Relaxed surfaces of BiLi2Rh (F-43m)

Miller indices refer to the conventional cell with roughly a = 6.4 Å. A slab's termination, or an adsorbate's site, needn't be the most stable one. Unless it was free, the lattice is the bulk crystal's, which may come from another functional.

A (111) slab (4 Bi, 8 Li and 4 Rh atoms), relaxed in r2SCAN+rVV10 with the first 6 atoms held:
16
Lattice="4.5028 0 0 -2.2514 3.8995 0 0 0 28.247" pbc="T T F"
Rh 0 0 11.826
Bi 0 2.6 12.745
Li 2.251 1.3 13.664
Li 0 0 14.583
Rh 0 2.6 15.502
Bi 2.251 1.3 16.421
Li 0 2.6 7.279
Rh 2.251 1.3 8.525
Bi 0 0 8.936
Li 0 2.6 10.001
Li 2.251 1.3 11.013
Li 0 0 17.286
Li 0 2.6 18.231
Rh 2.251 1.3 19.227
Bi 0 0 20.012
Li 0 2.6 20.958

A (110) slab (7 Bi, 14 Li and 7 Rh atoms), relaxed in r2SCAN+rVV10:
28
Lattice="4.5028 0 0 0 6.3679 0 0 0 27.9684" pbc="T T F"
Bi 0 0.117 7.02
Li 0 3.034 7.088
Li 2.251 4.913 7.299
Rh 2.251 1.459 7.586
Rh 0 4.831 9.267
Li 0 1.547 9.415
Bi 2.251 3.24 9.534
Li 2.251 6.349 9.604
Li 0 3.206 11.68
Bi 0 6.338 11.685
Rh 2.251 1.588 11.781
Li 2.251 4.786 11.82
Li 0 1.57 13.984
Bi 2.251 3.189 13.984
Rh 0 4.77 13.984
Li 2.251 6.361 13.984
Li 2.251 4.786 16.148
Rh 2.251 1.588 16.187
Li 0 3.206 16.289
Bi 0 6.338 16.284
Bi 2.251 3.24 18.434
Li 2.251 6.349 18.364
Li 0 1.547 18.554
Rh 0 4.831 18.701
Rh 2.251 1.459 20.383
Li 2.251 4.913 20.67
Bi 0 0.117 20.948
Li 0 3.034 20.88

A (331) slab (7 Bi, 14 Li and 7 Rh atoms), relaxed in r2SCAN+rVV10 with the first 10 atoms held:
28
Lattice="4.5028 0 0 2.2514 9.8136 0 0 0 24.3211" pbc="T T F"
Rh 2.251 8.781 10.517
Bi 4.503 7.231 10.882
Li 2.251 5.682 11.247
Li 4.503 4.132 11.613
Rh 2.251 2.583 11.978
Bi 4.503 1.033 12.343
Li 4.503 9.297 12.708
Li 2.251 7.748 13.074
Rh 4.503 6.198 13.439
Bi 2.251 4.649 13.804
Li 4.503 3 7.255
Bi 2.251 9.769 7.836
Rh 2.251 1.341 8.01
Li 4.503 8.274 8.325
Li 2.251 6.523 8.619
Bi 2.251 3.66 9.26
Rh 4.503 5.101 9.345
Li 4.503 2.024 9.76
Li 2.251 0.467 10.278
Li 4.503 3.051 14.197
Li 2.251 1.492 14.445
Rh 4.503 0.041 14.998
Bi 4.503 8.277 15.226
Li 2.251 6.747 15.699
Rh 2.251 3.391 16.1
Li 4.503 4.992 16.071
Bi 4.503 2.166 16.82
Li 2.251 0.554 17.028

A (210) slab (16 Bi, 32 Li and 16 Rh atoms), relaxed in r2SCAN+rVV10:
64
Lattice="6.3679 0 0 0 14.2391 0 0 0 25.8513" pbc="T T F"
Li 1.12 3.116 7.115
Bi 0.034 0.168 7.643
Rh 4.736 2.179 7.617
Li 3.272 0.056 7.757
Li 0.094 7.191 7.897
Bi 3.284 7.039 7.99
Li 4.87 4.702 8.183
Li 1.421 12.25 8.742
Rh 1.703 5.063 8.909
Rh 5.054 12.363 8.931
Li 3.324 9.985 9.037
Bi 6.335 9.97 9.148
Bi 3.038 2.804 9.488
Li 6.349 2.794 9.508
Li 4.844 0.685 9.927
Rh 1.519 0.513 9.959
Rh 4.804 7.918 10.127
Li 1.607 7.843 10.153
Bi 6.227 5.639 10.711
Li 3.291 5.688 10.798
Bi 3.218 12.785 10.805
Li 6.357 12.807 10.986
Rh 1.594 10.595 11.331
Li 4.816 10.61 11.349
Rh 4.743 3.461 11.635
Li 1.531 3.664 11.659
Li 3.12 1.358 12.121
Bi 0.009 1.328 12.157
Li 0.014 8.611 12.309
Bi 3.216 8.561 12.28
Rh 1.513 6.411 12.8
Li 4.86 6.431 12.897
Li 1.676 13.504 12.954
Rh 4.697 13.524 13.051
Li 3.198 11.324 13.542
Bi 0.032 11.373 13.572
Li 6.304 4.338 13.731
Bi 3.193 4.368 13.694
Li 4.715 2.031 14.192
Rh 1.559 2.235 14.217
Li 1.632 9.325 14.502
Rh 4.778 9.34 14.521
Li 3.173 7.128 14.865
Bi 0.034 7.15 15.046
Li 0.107 0.007 15.054
Bi 3.043 0.056 15.14
Rh 1.62 12.017 15.724
Li 4.791 12.092 15.698
Li 1.66 5.01 15.925
Rh 4.703 5.183 15.892
Li 3.165 2.902 16.343
Bi 6.222 2.892 16.363
Bi 3.151 9.965 16.703
Li 0.14 9.95 16.814
Rh 4.887 0.633 16.942
Rh 1.87 7.572 16.92
Li 4.605 7.685 17.109
Li 1.686 0.994 17.669
Bi 0.1 12.896 17.862
Li 3.278 12.744 17.954
Li 0.088 5.639 18.095
Rh 1.552 3.517 18.234
Bi 3.217 5.528 18.208
Li 4.304 2.58 18.736
